Relaxed structures: P-3m1 Ba3MgNb2O9(10-12) on I-42d CdGeAs2(101)

1 cell of Ba3MgNb2O9(10-12) on 2 of CdGeAs2(101), with [1-210] along [010]; the film is strained by +4.2% and +3.4% in the plane and −2.0% along its normal. The learned potential PET-MAD placed the film on the substrate, for up to three pairs of terminations. DFT then relaxed up to 6 Å on each side of the interface, with the rest of the substrate held and the rest of the film rigid, and the same atoms of each slab alone.

The interface (40 As, 21 Ba, 20 Cd, 20 Ge, 7 Mg, 14 Nb and 63 O atoms), relaxed in r2SCAN+rVV10:
185
Lattice="5.96 0 0 0 12.7451 0 0 0 60.48" pbc="T T F"
As 0.977 7.256 6.86
Cd 2.906 5.736 7.34
Cd 2.511 8.999 8.131
As 1.268 11.304 8.386
As 4.722 4.447 8.545
Ge 0.043 6.516 8.981
As 1.612 2.264 9.351
Ge 2.651 0.144 9.538
As 4.61 8.47 9.654
Ge 3.029 4.044 10.306
Ge 5.907 10.433 10.268
As 1.523 5.924 10.854
As 4.539 12.382 10.882
Cd 0.113 1.718 11.527
Cd 2.962 7.969 11.647
As 4.316 3.532 12.299
As 1.303 9.923 12.26
Cd 0 5.48 12.934
Cd 2.98 11.852 12.934
As 1.49 1.129 13.744
As 4.47 7.501 13.744
Ge 2.98 2.99 14.251
Ge 0 9.363 14.251
As 1.661 4.932 14.91
As 4.641 11.304 14.91
Ge 0 0.501 15.568
Ge 2.98 6.873 15.568
As 4.47 2.362 16.076
As 1.49 8.735 16.076
Cd 0 4.384 16.885
Cd 2.98 10.756 16.885
As 4.299 6.325 17.544
As 1.319 12.698 17.544
Cd 2.98 1.894 18.202
Cd 0 8.267 18.202
As 1.49 3.916 19.012
As 4.47 10.288 19.012
Ge 2.98 5.777 19.519
Ge 0 12.15 19.519
As 4.641 1.346 20.178
As 1.661 7.719 20.178
Ge 0 3.288 20.836
Ge 2.98 9.66 20.836
As 4.47 5.149 21.344
As 1.49 11.522 21.344
Cd 2.98 0.798 22.153
Cd 0 7.171 22.153
As 1.319 2.74 22.812
As 4.299 9.112 22.812
Cd 2.98 4.681 23.471
Cd 0 11.054 23.471
As 4.47 0.33 24.28
As 1.49 6.703 24.28
Ge 0 2.192 24.788
Ge 2.98 8.564 24.788
As 4.641 4.133 25.446
As 1.661 10.506 25.446
Ge 0 6.075 26.105
Ge 2.98 12.448 26.105
As 1.49 1.564 26.612
As 4.47 7.937 26.612
Cd 2.98 3.585 27.422
Cd 0 9.958 27.422
As 1.36 5.572 28.029
As 4.275 11.88 28.119
Cd 0.039 1.037 28.753
Cd 3.083 7.412 28.841
As 4.553 3.115 29.434
As 1.524 9.467 29.541
Ge 0.04 5.031 29.978
Ge 2.928 11.402 30.118
As 1.636 0.593 30.802
Ge 5.64 8.896 30.924
As 4.571 6.772 30.991
Ge 3.014 2.602 31.244
As 1.812 4.702 31.657
As 4.217 10.523 32.008
Cd 5.756 12.631 32.586
Cd 5.707 4.192 33.134
As 4.201 2.035 33.255
O 0.982 6.882 34.067
O 0.813 11.156 34.122
O 4.046 6.803 34.16
Ba 2.533 8.832 35.015
Nb 5.537 6.848 35.208
Ba 2.566 4.883 35.329
O 5.595 4.723 35.354
Ba 2.497 0.311 35.496
O 5.513 8.907 35.524
O 5.435 0.264 35.596
Nb 5.625 11.039 35.608
Mg 5.46 2.514 35.669
O 3.81 10.95 36.407
O 1.149 2.505 36.75
O 1.077 6.763 36.845
O 3.937 2.599 36.853
O 3.976 6.707 36.879
O 0.88 11 36.977
O 2.543 0.555 38.208
Nb 2.52 2.555 38.154
O 2.484 4.577 38.24
Ba 5.509 4.767 38.221
O 2.538 8.807 38.233
Mg 2.539 10.995 38.227
Ba 5.506 0.475 38.319
Nb 2.529 6.9 38.257
Ba 5.506 8.78 38.264
O 1.031 2.535 39.639
O 4.011 2.536 39.639
O 1.088 6.756 39.6
O 3.951 6.757 39.599
O 0.971 11.066 39.679
O 4.069 11.063 39.678
Ba 2.52 4.635 41.04
Nb 5.5 10.991 40.972
Ba 2.52 0.417 41.051
O 5.5 0.416 41.055
Nb 5.499 2.586 41.134
O 5.498 4.524 41.052
Mg 5.5 6.787 41.053
Ba 2.52 8.941 41.068
O 5.502 9.055 41.052
O 0.971 2.515 42.427
O 4.068 2.514 42.427
O 1.089 6.821 42.505
O 3.951 6.824 42.506
O 1.03 11.039 42.467
O 4.011 11.038 42.467
Nb 2.52 6.749 43.8
O 2.518 0.281 43.88
Ba 5.5 0.392 43.868
Mg 2.52 2.545 43.88
Ba 5.5 4.698 43.896
O 2.522 4.812 43.88
O 2.519 8.918 43.882
Ba 5.5 8.92 43.878
Nb 2.519 11.089 43.962
O 0.971 2.582 45.334
O 4.069 2.579 45.333
O 1.031 6.796 45.295
O 4.011 6.796 45.294
O 1.088 11.017 45.255
O 3.951 11.017 45.255
Nb 5.5 2.506 46.627
Ba 2.52 0.456 46.723
O 5.502 0.57 46.708
Ba 2.52 4.678 46.706
O 5.5 4.676 46.71
O 5.498 8.784 46.708
Ba 2.52 8.895 46.695
Mg 5.5 11.048 46.708
Nb 5.499 6.847 46.79
O 1.03 2.554 48.122
O 4.011 2.553 48.123
O 0.971 6.775 48.083
O 4.068 6.774 48.083
O 1.089 11.081 48.161
O 3.951 11.084 48.162
Ba 5.499 0.339 49.504
O 2.501 0.509 49.512
O 2.547 4.518 49.527
Ba 5.487 4.677 49.484
Nb 2.521 10.95 49.495
Nb 2.514 2.549 49.603
Mg 2.557 6.826 49.558
O 2.525 9.041 49.561
Ba 5.494 9.025 49.569
O 0.88 6.706 50.767
O 1.056 11.121 50.904
O 3.978 11.146 50.894
O 3.865 2.509 51.004
O 1.136 2.569 50.985
O 3.869 6.774 51.256
Mg 5.486 2.608 52.049
Nb 5.717 6.811 52.228
Ba 2.574 4.841 52.259
O 5.511 8.761 52.273
Ba 2.527 0.189 52.382
O 5.496 0.469 52.379
O 5.4 4.696 52.368
Nb 5.504 11.258 52.578
Ba 2.51 9.056 52.651
O 1.1 6.739 53.494
O 4.028 11.037 53.6
O 1.01 11.07 53.616

The strained slab of P-3m1 Ba3MgNb2O9(10-12) alone (21 Ba, 7 Mg, 14 Nb and 63 O atoms), relaxed in r2SCAN+rVV10:
105
Lattice="5.96 0 0 0 12.7451 0 0 0 33.6" pbc="T T F"
O 0.998 6.788 7.066
O 4.03 6.817 7.08
O 1.077 11.11 7.194
Nb 5.499 6.596 8.111
Ba 2.505 8.792 8.067
O 5.38 0.396 8.327
O 5.495 4.641 8.311
Ba 2.517 4.901 8.298
Ba 2.564 0.278 8.429
O 5.504 9.073 8.428
Nb 5.707 11.042 8.464
Mg 5.477 2.492 8.64
O 3.849 11.066 9.419
O 1.131 2.531 9.699
O 3.862 2.6 9.69
O 1.048 6.733 9.777
O 3.963 6.707 9.787
O 0.864 11.146 9.926
Nb 2.505 2.554 11.088
O 2.512 8.807 11.118
Ba 5.481 8.828 11.124
Mg 2.547 11.022 11.131
Ba 5.471 0.428 11.203
O 2.543 0.586 11.152
O 2.49 4.598 11.168
Ba 5.487 4.771 11.182
Nb 2.51 6.896 11.19
O 1.078 6.769 12.519
O 3.941 6.77 12.519
O 1.021 2.548 12.559
O 4.001 2.549 12.558
O 0.962 11.079 12.598
O 4.06 11.076 12.597
Nb 5.49 11.004 13.891
Ba 2.51 0.43 13.97
O 5.49 0.429 13.974
O 5.488 4.536 13.972
Ba 2.51 4.647 13.959
Mg 5.491 6.8 13.972
Ba 2.51 8.954 13.987
O 5.492 9.067 13.972
Nb 5.49 2.599 14.054
O 0.961 2.527 15.346
O 4.058 2.527 15.347
O 1.08 6.834 15.425
O 3.942 6.837 15.426
O 1.021 11.052 15.386
O 4.001 11.051 15.386
Nb 2.51 6.762 16.719
O 2.508 0.294 16.799
Ba 5.49 0.405 16.787
Mg 2.511 2.558 16.8
Ba 5.49 4.711 16.815
O 2.513 4.825 16.799
O 2.51 8.931 16.802
Ba 5.49 8.933 16.798
Nb 2.51 11.102 16.881
O 1.021 6.809 18.214
O 4.001 6.809 18.214
O 1.078 11.03 18.174
O 3.941 11.03 18.174
O 0.962 2.594 18.253
O 4.06 2.591 18.253
Nb 5.49 2.519 19.547
Ba 2.51 0.469 19.643
O 5.492 0.583 19.627
Ba 2.51 4.691 19.625
O 5.49 4.689 19.629
O 5.488 8.797 19.627
Ba 2.51 8.908 19.615
Mg 5.491 11.061 19.628
Nb 5.49 6.86 19.709
O 1.021 2.567 21.041
O 4.001 2.566 21.042
O 0.961 6.788 21.002
O 4.058 6.787 21.002
O 1.08 11.094 21.08
O 3.942 11.097 21.081
Ba 5.489 0.352 22.423
O 2.491 0.522 22.431
O 2.538 4.531 22.446
Ba 5.477 4.69 22.403
Nb 2.511 10.962 22.414
Nb 2.505 2.562 22.523
Mg 2.547 6.839 22.477
Ba 5.484 9.038 22.488
O 2.515 9.053 22.481
O 0.87 6.718 23.687
O 1.047 11.133 23.823
O 3.968 11.158 23.813
O 3.856 2.522 23.923
O 1.127 2.582 23.904
O 3.859 6.787 24.175
Mg 5.476 2.621 24.969
Nb 5.707 6.824 25.148
Ba 2.564 4.854 25.179
O 5.501 8.774 25.193
Ba 2.517 0.202 25.301
O 5.486 0.482 25.298
O 5.39 4.709 25.287
Nb 5.495 11.271 25.498
Ba 2.501 9.069 25.571
O 1.09 6.752 26.413
O 4.018 11.05 26.519
O 1 11.083 26.535
